Relaxed point defects in MgAl2Se4 (R-3m)

Each is one defect in a periodic cell, named by the atoms that it adds and removes. Nearby atoms may have rearranged, and its site needn't be the most stable one. Unless it was free, the lattice is the bulk crystal's, which may come from another functional.

One Se vacancy (Al14Mg7Se27, charge +1, atomic moments summing to 0.5 μB), relaxed in r2SCAN+rVV10:
48
Lattice="-9.6873 -3.3558 0 -7.7499 6.7116 0 -1.9375 -1.1186 -12.896" pbc="T T T"
Mg -11.459 -4.361 -12.657
Mg -5.989 -1.026 -12.66
Mg -11.612 2.042 -12.673
Se -15.492 0.004 -11.462
Se -3.89 -0.022 -11.493
Se -13.522 3.362 -11.499
Se -9.71 3.387 -11.511
Se -9.548 -3.293 -11.377
Se -11.629 -0.145 -11.384
Se -7.875 0.088 -11.379
Al -15.495 0.013 -9.174
Al -3.926 0.024 -9.189
Al -9.684 3.309 -9.209
Al -13.545 3.362 -9.19
Al -9.614 -3.31 -9.096
Al -11.62 -0.028 -9.099
Al -7.772 0.021 -9.093
Se -9.694 5.583 -8.199
Se -13.587 -1.131 -8.102
Se -5.822 -1.126 -8.124
Se -15.454 2.231 -8.1
Se -11.624 2.239 -8.136
Se -7.751 2.274 -8.103
Se -9.686 -1.106 -8.013
Al -9.704 5.645 -5.271
Se -9.487 -3.273 -4.788
Se -4.091 0.086 -4.791
Se -9.663 3.191 -4.843
Se -11.642 -0.036 -4.721
Se -7.775 0.002 -4.695
Se -13.502 3.341 -4.725
Se -5.809 3.396 -4.727
Al -9.692 -1.123 -3.694
Al -5.861 -1.145 -3.685
Al -11.583 2.22 -3.719
Al -3.907 2.241 -3.699
Al -15.45 2.253 -3.685
Al -7.734 2.252 -3.705
Se -9.733 -1.194 -1.392
Se -5.748 -1.117 -1.386
Se -15.576 2.244 -1.39
Se -3.84 2.16 -1.401
Se -11.557 2.314 -1.419
Se -7.788 2.303 -1.404
Mg -7.754 -0.001 -0.058
Mg -11.641 0.036 -0.028
Mg -13.566 3.328 -0.026
Mg -5.778 3.357 -0.026

Se in place of one Mg atom (Al14Mg6Se29, charge -2), loosely relaxed in r2SCAN+rVV10:
49
Lattice="-9.6873 -3.3558 0 -7.7499 6.7116 0 -1.9375 -1.1186 -12.896" pbc="T T T"
Mg -9.75 -1.143 -12.871
Mg -15.481 2.264 -12.824
Mg -7.77 2.291 -12.829
Se -3.831 -0.072 -11.54
Se -11.645 -0.032 -11.482
Se -7.687 0.041 -11.493
Se -13.448 3.333 -11.504
Se -15.435 -0.022 -11.447
Se -9.252 -3.127 -11.166
Se -9.664 3.154 -11.247
Al -15.445 -0.077 -9.155
Al -7.736 -0.071 -9.205
Al -3.787 -0.135 -9.225
Al -11.582 -0.047 -9.189
Al -13.567 3.277 -9.213
Al -9.577 -3.404 -9
Al -9.628 3.106 -9.02
Se -13.502 -1.239 -8.189
Se -5.794 -1.207 -8.192
Se -11.72 2.142 -8.067
Se -9.65 5.476 -8.104
Se -9.675 -1.088 -8.04
Se -15.399 2.116 -8.024
Se -7.583 2.109 -8.028
Se -11.79 0.132 -4.877
Se -3.974 0.124 -4.886
Se -9.698 3.328 -4.871
Se -9.725 -3.237 -4.802
Se -7.654 0.097 -4.837
Se -13.577 3.447 -4.715
Se -5.87 3.477 -4.719
Al -9.747 -0.865 -3.884
Al -9.797 5.643 -3.91
Al -3.928 2.316 -3.75
Al -5.805 -1.037 -3.693
Al -11.635 2.312 -3.701
Al -7.792 2.289 -3.723
Al -15.587 2.376 -3.685
Se -9.712 -0.922 -1.657
Se -10.128 5.362 -1.744
Se -3.941 2.257 -1.459
Se -5.927 -1.096 -1.402
Se -11.687 2.193 -1.414
Se -15.534 2.305 -1.369
Se -7.731 2.271 -1.429
Mg -11.605 -0.058 -0.076
Mg -3.89 -0.027 -0.081
Se -17.429 3.348 -0.013
Mg -9.626 3.382 -0.037

Se in place of one Mg atom (Al14Mg6Se29, charge +1, atomic moments summing to 0.6 μB), relaxed in r2SCAN+rVV10:
49
Lattice="-9.6873 -3.3558 0 -7.7499 6.7116 0 -1.9375 -1.1186 -12.896" pbc="T T T"
Mg -11.629 2.226 -12.888
Mg -13.603 -1.077 -12.839
Mg -5.866 -1.096 -12.837
Se -9.681 -3.37 -11.51
Se -15.545 0.039 -11.475
Se -11.623 0.015 -11.462
Se -13.574 3.373 -11.456
Se -9.66 3.38 -11.509
Se -7.82 0.018 -11.443
Se -4.059 0.119 -11.329
Al -9.75 -3.318 -9.173
Al -11.653 0.044 -9.168
Al -15.523 0.052 -9.182
Al -13.597 3.409 -9.162
Al -9.717 3.425 -9.17
Al -7.79 0.041 -9.149
Al -3.961 0.088 -9.06
Se -9.734 -1.097 -8.125
Se -5.885 -1.089 -8.07
Se -13.598 -1.016 -8.072
Se -15.555 2.289 -8.144
Se -11.646 2.289 -8.146
Se -7.785 2.292 -8.14
Se -9.73 5.637 -8.12
Se -9.642 -3.401 -4.789
Se -11.587 -0.052 -4.767
Se -7.727 -0.05 -4.761
Se -3.819 -0.051 -4.761
Se -13.489 3.326 -4.839
Se -9.64 3.333 -4.782
Se -5.776 3.256 -4.837
Al -15.412 2.15 -3.847
Al -11.585 2.198 -3.756
Al -9.656 -1.188 -3.739
Al -5.777 -1.173 -3.744
Al -7.72 2.196 -3.74
Al -3.85 2.188 -3.727
Al -9.623 5.555 -3.736
Se -15.314 2.119 -1.578
Se -5.799 -1.135 -1.451
Se -11.553 2.219 -1.462
Se -9.712 -1.142 -1.399
Se -7.75 2.223 -1.446
Se -3.828 2.198 -1.435
Se -9.693 5.607 -1.399
Mg -13.507 3.334 -0.07
Mg -5.769 3.313 -0.069
Se -9.687 -3.356 -0.006
Mg -7.744 0.012 -0.019

Se in place of one Mg atom (Al14Mg6Se29, charge -1, atomic moments summing to 0.6 μB), loosely relaxed in r2SCAN+rVV10:
49
Lattice="-9.6873 -3.3558 0 -7.7499 6.7116 0 -1.9375 -1.1186 -12.896" pbc="T T T"
Mg -7.754 2.28 -12.867
Mg -9.724 -1.125 -12.838
Mg -15.461 2.267 -12.817
Se -3.852 -0.06 -11.534
Se -11.636 -0.018 -11.465
Se -7.692 0.065 -11.486
Se -13.439 3.347 -11.502
Se -15.445 -0.011 -11.446
Se -9.667 3.247 -11.35
Se -9.25 -3.122 -11.175
Al -7.735 -0.056 -9.201
Al -3.797 -0.076 -9.217
Al -15.459 -0.039 -9.157
Al -11.589 -0.023 -9.175
Al -13.563 3.306 -9.214
Al -9.63 3.234 -9.096
Al -9.563 -3.355 -9.001
Se -13.519 -1.198 -8.165
Se -5.781 -1.171 -8.184
Se -11.659 2.194 -8.104
Se -7.652 2.156 -8.077
Se -9.65 5.537 -8.109
Se -9.677 -1.067 -8.027
Se -15.396 2.146 -8.013
Se -3.975 0.095 -4.897
Se -9.695 3.307 -4.883
Se -9.723 -3.298 -4.798
Se -7.713 0.044 -4.803
Se -11.721 0.084 -4.832
Se -13.59 3.411 -4.719
Se -5.85 3.435 -4.74
Al -9.81 5.595 -3.908
Al -9.743 -0.994 -3.814
Al -5.807 -1.066 -3.691
Al -15.576 2.314 -3.691
Al -11.635 2.295 -3.705
Al -7.784 2.262 -3.734
Al -3.91 2.276 -3.749
Se -10.136 5.355 -1.736
Se -9.708 -1.009 -1.559
Se -3.93 2.247 -1.459
Se -5.937 -1.11 -1.403
Se -11.683 2.171 -1.419
Se -15.519 2.295 -1.375
Se -7.739 2.257 -1.443
Mg -3.914 -0.029 -0.087
Mg -9.652 3.363 -0.069
Mg -11.621 -0.045 -0.038
Se -7.749 6.708 -0.013

Se in place of one Al atom (Al13Mg7Se29, charge +1), relaxed in r2SCAN+rVV10:
49
Lattice="-9.6873 -3.3558 0 -7.7499 6.7116 0 -1.9375 -1.1186 -12.896" pbc="T T T"
Mg -11.477 -4.385 -12.757
Mg -5.971 -1.047 -12.753
Mg -11.614 2.073 -12.75
Se -15.496 -0.012 -11.484
Se -3.887 -0.033 -11.499
Se -13.537 3.352 -11.5
Se -9.709 3.381 -11.499
Se -9.578 -3.322 -11.415
Se -11.636 -0.119 -11.414
Se -7.847 0.067 -11.418
Al -15.5 0.003 -9.19
Al -3.879 0.003 -9.189
Al -13.562 3.359 -9.192
Al -9.693 3.369 -9.19
Al -9.673 -3.343 -9.125
Al -11.628 -0.013 -9.125
Al -7.771 0.017 -9.127
Se -13.586 -1.132 -8.121
Se -9.694 -1.116 -8.065
Se -5.818 -1.121 -8.147
Se -15.481 2.228 -8.124
Se -11.63 2.246 -8.143
Se -7.762 2.266 -8.125
Se -9.699 5.597 -8.133
Se -9.462 -3.256 -4.863
Se -4.094 0.096 -4.869
Se -9.665 3.097 -4.916
Se -11.655 -0.065 -4.775
Se -7.769 -0.002 -4.784
Se -13.486 3.34 -4.772
Se -5.836 3.396 -4.774
Al -11.581 2.164 -3.751
Al -9.673 -1.1 -3.737
Al -5.861 -1.134 -3.735
Al -7.751 2.219 -3.737
Al -15.421 2.258 -3.73
Al -3.947 2.251 -3.738
Se -9.681 5.639 -3.67
Se -9.685 5.653 -1.456
Se -9.702 -1.144 -1.437
Se -5.793 -1.12 -1.437
Se -15.526 2.239 -1.437
Se -3.861 2.198 -1.44
Se -11.576 2.265 -1.449
Se -7.771 2.267 -1.436
Mg -11.637 0.003 -0.025
Mg -7.753 -0.008 -0.025
Mg -13.552 3.328 -0.038
Mg -5.803 3.363 -0.026

Mg in place of one Se atom (Al14Mg8Se27, charge +2), relaxed in r2SCAN+rVV10:
49
Lattice="-9.6873 -3.3558 0 -7.7499 6.7116 0 -1.9375 -1.1186 -12.896" pbc="T T T"
Mg -11.598 2.092 -12.793
Mg -6.195 -1.105 -12.483
Mg -18.992 2.325 -12.51
Se -3.889 -0.048 -11.651
Se -15.531 0.014 -11.507
Se -13.51 3.301 -11.504
Se -9.743 3.395 -11.491
Se -9.42 -3.203 -11.357
Se -11.641 -0.113 -11.447
Se -7.952 0.197 -11.348
Al -3.878 -0.039 -9.275
Al -15.508 -0.012 -9.205
Al -13.55 3.312 -9.189
Al -9.692 3.335 -9.173
Al -9.641 -3.346 -9.068
Al -11.616 -0.038 -9.146
Al -7.786 0.023 -9.058
Se -13.586 -1.188 -8.209
Se -5.799 -1.138 -8.204
Se -9.71 5.593 -8.193
Se -15.458 2.19 -8.11
Se -11.621 2.207 -8.137
Se -7.756 2.279 -8.093
Se -9.703 -1.121 -8.028
Se -9.663 -3.375 -4.862
Se -3.889 -0.022 -4.865
Se -11.622 -0.017 -4.81
Se -7.72 0.01 -4.798
Se -13.551 3.365 -4.779
Se -9.683 3.359 -4.811
Se -5.829 3.375 -4.8
Al -9.651 -1.157 -3.863
Al -3.913 2.202 -3.862
Al -5.778 -1.099 -3.761
Al -11.614 2.224 -3.796
Al -7.766 2.243 -3.772
Al -15.51 2.267 -3.777
Al -9.691 5.532 -3.62
Mg -1.944 0.464 -1.557
Se -9.72 -1.18 -1.501
Se -15.575 2.241 -1.456
Se -3.867 2.16 -1.508
Se -11.559 2.316 -1.491
Se -7.773 2.278 -1.46
Se -5.779 -1.092 -1.437
Mg -13.542 3.329 -0.097
Mg -7.744 0.046 -0.029
Mg -11.663 0.116 -0.038
Mg -5.845 3.414 -0.017

Mg in place of one Se atom (Al14Mg8Se27, charge +4), relaxed in r2SCAN+rVV10:
49
Lattice="-9.6873 -3.3558 0 -7.7499 6.7116 0 -1.9375 -1.1186 -12.896" pbc="T T T"
Mg -7.674 2.288 -12.893
Mg -13.523 -1.121 -12.815
Mg -9.668 -1.099 -12.839
Mg -11.415 -4.324 -12.656
Mg -5.93 -0.886 -12.436
Mg -11.448 2.058 -12.444
Se -13.486 3.393 -11.575
Se -15.433 0.011 -11.461
Se -9.497 -3.277 -11.371
Se -3.781 -0.008 -11.382
Se -9.599 3.48 -11.411
Se -11.616 -0.157 -11.328
Se -7.894 0.152 -11.322
Al -15.461 0.041 -9.16
Al -13.488 3.386 -9.226
Al -9.504 -3.235 -9.078
Al -3.944 0.099 -9.088
Al -9.626 3.282 -9.117
Al -11.61 -0.013 -9.034
Al -7.737 0.066 -9.028
Se -5.795 -1.125 -8.095
Se -15.388 2.264 -8.115
Se -11.595 2.271 -8.103
Se -9.64 5.64 -8.089
Se -13.578 -1.089 -8.011
Se -9.657 -1.07 -7.983
Se -7.694 2.31 -8.021
Al -9.61 5.629 -5.601
Se -9.558 -3.287 -4.917
Se -11.664 -0.076 -4.825
Se -7.846 0.064 -4.776
Se -13.63 3.317 -4.837
Se -5.797 3.288 -4.753
Se -3.817 -0.103 -4.551
Se -9.703 3.464 -4.524
Al -6.019 -1.173 -3.828
Al -11.749 2.122 -3.844
Al -9.745 -1.126 -3.706
Al -15.543 2.162 -3.742
Al -3.865 2.241 -3.658
Al -7.686 2.236 -3.625
Mg -11.089 4.798 -2.48
Se -5.627 -1.092 -1.521
Se -11.495 2.405 -1.538
Se -9.676 -1.155 -1.408
Se -3.771 2.178 -1.368
Se -15.578 2.269 -1.448
Se -7.749 2.289 -1.335
Mg -13.565 3.308 -0.006

Mg in place of one Se atom (Al14Mg8Se27, charge -2), loosely relaxed in r2SCAN+rVV10:
49
Lattice="-9.6873 -3.3558 0 -7.7499 6.7116 0 -1.9375 -1.1186 -12.896" pbc="T T T"
Mg -15.501 2.237 -12.892
Mg -7.78 2.272 -12.86
Mg -13.559 -1.17 -12.847
Mg -5.771 -1.104 -12.792
Mg -11.603 2.236 -12.81
Mg -9.677 5.59 -12.725
Se -9.644 -3.342 -11.49
Se -15.496 0.007 -11.509
Se -11.624 -0.027 -11.513
Se -7.757 0.007 -11.53
Se -13.562 3.342 -11.482
Se -3.857 0.004 -11.357
Se -9.67 3.339 -11.395
Al -11.657 0 -9.184
Al -7.749 -0.005 -9.211
Al -15.518 0.092 -9.181
Al -13.513 3.353 -9.152
Al -9.917 -3.42 -9.117
Al -9.591 3.543 -8.998
Al -3.704 -0.03 -8.948
Se -5.897 -1.147 -8.178
Se -13.625 -1.006 -8.167
Se -9.686 -1.014 -8.208
Se -11.625 2.171 -8.191
Se -7.639 2.161 -8.181
Se -15.475 2.315 -8.201
Mg -9.676 5.59 -7.364
Se -9.753 -3.41 -4.832
Se -11.636 -0.011 -4.831
Se -7.767 -0.025 -4.824
Se -3.848 -0.043 -4.796
Se -13.584 3.33 -4.834
Se -5.81 3.316 -4.82
Se -9.697 3.38 -4.795
Al -5.844 -1.159 -3.753
Al -9.716 -1.126 -3.758
Al -15.508 2.189 -3.766
Al -11.662 2.216 -3.746
Al -7.746 2.207 -3.747
Al -3.866 2.224 -3.736
Al -9.705 5.57 -3.639
Se -9.698 -1.162 -1.485
Se -5.779 -1.119 -1.482
Se -15.524 2.248 -1.493
Se -11.611 2.221 -1.474
Se -7.759 2.231 -1.471
Se -3.885 2.227 -1.458
Se -9.67 5.592 -1.378
Mg -7.748 -0.036 -0.003

Mg in place of one Se atom (Al14Mg8Se27, charge -4), loosely relaxed in r2SCAN+rVV10:
49
Lattice="-9.6873 -3.3558 0 -7.7499 6.7116 0 -1.9375 -1.1186 -12.896" pbc="T T T"
Mg -9.714 -1.158 -12.8
Mg -13.544 -1.14 -12.826
Mg -15.551 2.229 -12.808
Mg -7.769 2.229 -12.805
Se -15.492 -0.008 -11.461
Se -11.632 0.044 -11.49
Se -7.721 -0.04 -11.51
Se -3.887 -0.037 -11.505
Se -13.551 3.36 -11.539
Se -9.714 3.362 -11.489
Se -9.749 -3.386 -11.443
Al -11.642 0.029 -9.153
Al -7.738 0.029 -9.182
Al -13.534 3.377 -9.188
Al -10.113 -3.53 -9.072
Al -3.473 -0.182 -9.119
Al -15.49 0.077 -9.128
Al -9.645 3.851 -9.102
Se -13.59 -1.091 -8.22
Se -5.839 -1.12 -8.235
Se -9.678 -1.03 -8.217
Se -11.624 2.243 -8.235
Se -7.711 2.245 -8.226
Se -15.487 2.325 -8.236
Mg -9.728 5.666 -7.091
Se -9.416 -3.268 -4.798
Se -11.668 -0.107 -4.77
Se -7.789 -0.01 -4.792
Se -4.153 0.09 -4.766
Se -9.657 3.116 -4.817
Se -5.832 3.434 -4.758
Se -13.426 3.318 -4.747
Al -9.698 5.621 -4.227
Al -9.662 -1.127 -3.731
Al -5.92 -1.146 -3.696
Al -11.542 2.119 -3.704
Al -7.728 2.201 -3.719
Al -3.982 2.245 -3.706
Al -15.382 2.309 -3.685
Se -9.695 5.594 -1.815
Se -9.696 -1.113 -1.453
Se -5.867 -1.158 -1.415
Se -15.491 2.204 -1.414
Se -11.639 2.211 -1.426
Se -7.726 2.201 -1.437
Se -3.885 2.258 -1.425
Mg -3.817 -0.035 -0.091
Mg -9.672 3.423 -0.078
Mg -7.802 6.679 -0.033

Mg in place of one Se atom (Al14Mg8Se27, charge +3, atomic moments summing to 0.3 μB), relaxed in r2SCAN+rVV10:
49
Lattice="-9.6873 -3.3558 0 -7.7499 6.7116 0 -1.9375 -1.1186 -12.896" pbc="T T T"
Mg -15.513 2.219 -12.877
Mg -7.686 2.257 -12.89
Mg -13.507 -1.084 -12.831
Mg -9.66 -1.107 -12.849
Mg -11.523 -4.403 -12.744
Mg -5.832 -0.964 -12.554
Mg -11.496 2.172 -12.571
Se -15.446 0.013 -11.463
Se -13.524 3.381 -11.494
Se -9.598 -3.313 -11.39
Se -11.595 -0.061 -11.376
Se -3.781 0.021 -11.374
Se -7.811 0.083 -11.372
Se -9.604 3.445 -11.396
Al -15.475 0.038 -9.166
Al -13.515 3.383 -9.174
Al -9.536 -3.25 -9.101
Al -11.614 -0.003 -9.082
Al -7.736 0.048 -9.077
Al -3.946 0.085 -9.085
Al -9.65 3.285 -9.105
Se -5.807 -1.115 -8.071
Se -15.432 2.253 -8.096
Se -11.61 2.257 -8.084
Se -9.654 5.634 -8.055
Se -13.574 -1.08 -8.036
Se -9.665 -1.072 -8.02
Se -7.704 2.281 -8.044
Al -9.631 5.607 -5.526
Se -9.577 -3.289 -4.892
Se -11.651 -0.039 -4.804
Se -7.813 0.028 -4.753
Se -13.634 3.312 -4.819
Se -5.794 3.295 -4.756
Se -9.694 3.367 -4.654
Se -3.847 -0.083 -4.586
Al -5.968 -1.198 -3.774
Al -11.733 2.179 -3.803
Al -9.742 -1.117 -3.697
Al -15.547 2.16 -3.728
Al -7.697 2.228 -3.652
Al -3.851 2.243 -3.668
Mg -10.795 4.98 -2.209
Se -5.649 -1.099 -1.482
Se -11.52 2.413 -1.513
Se -9.678 -1.154 -1.402
Se -3.764 2.203 -1.379
Se -15.56 2.254 -1.435
Se -7.759 2.283 -1.362

Mg in place of one Se atom (Al14Mg8Se27, charge -1, atomic moments summing to 0.4 μB), relaxed in r2SCAN+rVV10:
49
Lattice="-9.6873 -3.3558 0 -7.7499 6.7116 0 -1.9375 -1.1186 -12.896" pbc="T T T"
Mg -11.614 -4.45 -12.788
Mg -13.561 -1.157 -12.836
Mg -5.784 -1.095 -12.784
Mg -11.631 2.239 -12.846
Se -9.644 -3.352 -11.481
Se -15.499 0.009 -11.496
Se -11.625 -0.004 -11.504
Se -7.767 0.025 -11.509
Se -13.569 3.35 -11.475
Se -9.669 3.365 -11.463
Se -3.858 0.001 -11.329
Al -9.749 -3.639 -9.152
Al -15.474 0.015 -9.179
Al -11.629 0.007 -9.185
Al -7.826 -0.043 -9.201
Al -13.477 3.349 -9.164
Al -9.479 3.586 -9.14
Al -3.847 -0.073 -8.947
Se -9.735 -1.158 -8.214
Se -15.384 2.231 -8.158
Se -11.523 2.247 -8.214
Se -7.68 2.177 -8.168
Se -5.957 -1.155 -8.144
Se -13.576 -1.036 -8.135
Mg -9.723 5.656 -7.315
Se -9.766 -3.396 -4.816
Se -11.645 0.002 -4.821
Se -7.78 -0.013 -4.811
Se -3.86 -0.023 -4.773
Se -13.592 3.349 -4.833
Se -5.811 3.321 -4.825
Se -9.705 3.41 -4.798
Al -15.511 2.194 -3.774
Al -11.676 2.234 -3.751
Al -7.748 2.224 -3.752
Al -9.727 -1.111 -3.746
Al -5.857 -1.147 -3.738
Al -3.875 2.241 -3.721
Al -9.718 5.587 -3.623
Se -9.699 -1.141 -1.466
Se -5.789 -1.107 -1.465
Se -11.619 2.227 -1.475
Se -7.767 2.246 -1.475
Se -15.524 2.257 -1.502
Se -3.879 2.23 -1.439
Se -9.683 5.609 -1.367
Mg -7.746 -0.009 -0.002
Mg -13.568 3.355 -0.015
Mg -5.825 3.391 -0.002

Mg in place of one Se atom (Al14Mg8Se27, charge -3, atomic moments summing to 0.4 μB), loosely relaxed in r2SCAN+rVV10:
49
Lattice="-9.6873 -3.3558 0 -7.7499 6.7116 0 -1.9375 -1.1186 -12.896" pbc="T T T"
Mg -13.544 -1.119 -12.838
Mg -9.705 -1.134 -12.809
Mg -15.54 2.232 -12.826
Mg -7.757 2.237 -12.83
Se -15.486 -0.009 -11.456
Se -7.722 -0.017 -11.505
Se -3.891 -0.03 -11.513
Se -11.629 0.058 -11.489
Se -13.554 3.369 -11.53
Se -9.709 3.382 -11.5
Se -9.717 -3.376 -11.443
Al -3.696 -0.355 -9.159
Al -11.633 0.003 -9.164
Al -7.809 0.047 -9.192
Al -13.526 3.343 -9.201
Al -9.694 3.954 -9.175
Al -9.875 -3.666 -9.094
Al -15.464 -0.038 -9.135
Se -13.538 -1.213 -8.221
Se -9.696 -1.118 -8.217
Se -5.915 -1.139 -8.21
Se -15.404 2.209 -8.187
Se -11.596 2.264 -8.234
Se -7.789 2.299 -8.231
Mg -1.958 -0.877 -7.07
Se -9.461 -3.281 -4.774
Se -11.656 -0.078 -4.767
Se -7.797 0.008 -4.787
Se -4.113 0.078 -4.762
Se -9.664 3.186 -4.823
Se -13.449 3.344 -4.754
Se -5.825 3.428 -4.765
Al -9.703 5.625 -4.147
Al -9.668 -1.113 -3.716
Al -5.921 -1.122 -3.688
Al -11.559 2.159 -3.713
Al -7.735 2.226 -3.722
Al -15.384 2.302 -3.687
Al -3.966 2.255 -3.708
Se -9.692 5.606 -1.763
Se -9.691 -1.106 -1.435
Se -5.866 -1.145 -1.408
Se -15.483 2.211 -1.414
Se -11.633 2.228 -1.431
Se -7.729 2.219 -1.44
Se -3.878 2.262 -1.427
Mg -3.822 -0.026 -0.098
Mg -9.677 3.433 -0.085
Mg -7.79 6.686 -0.044
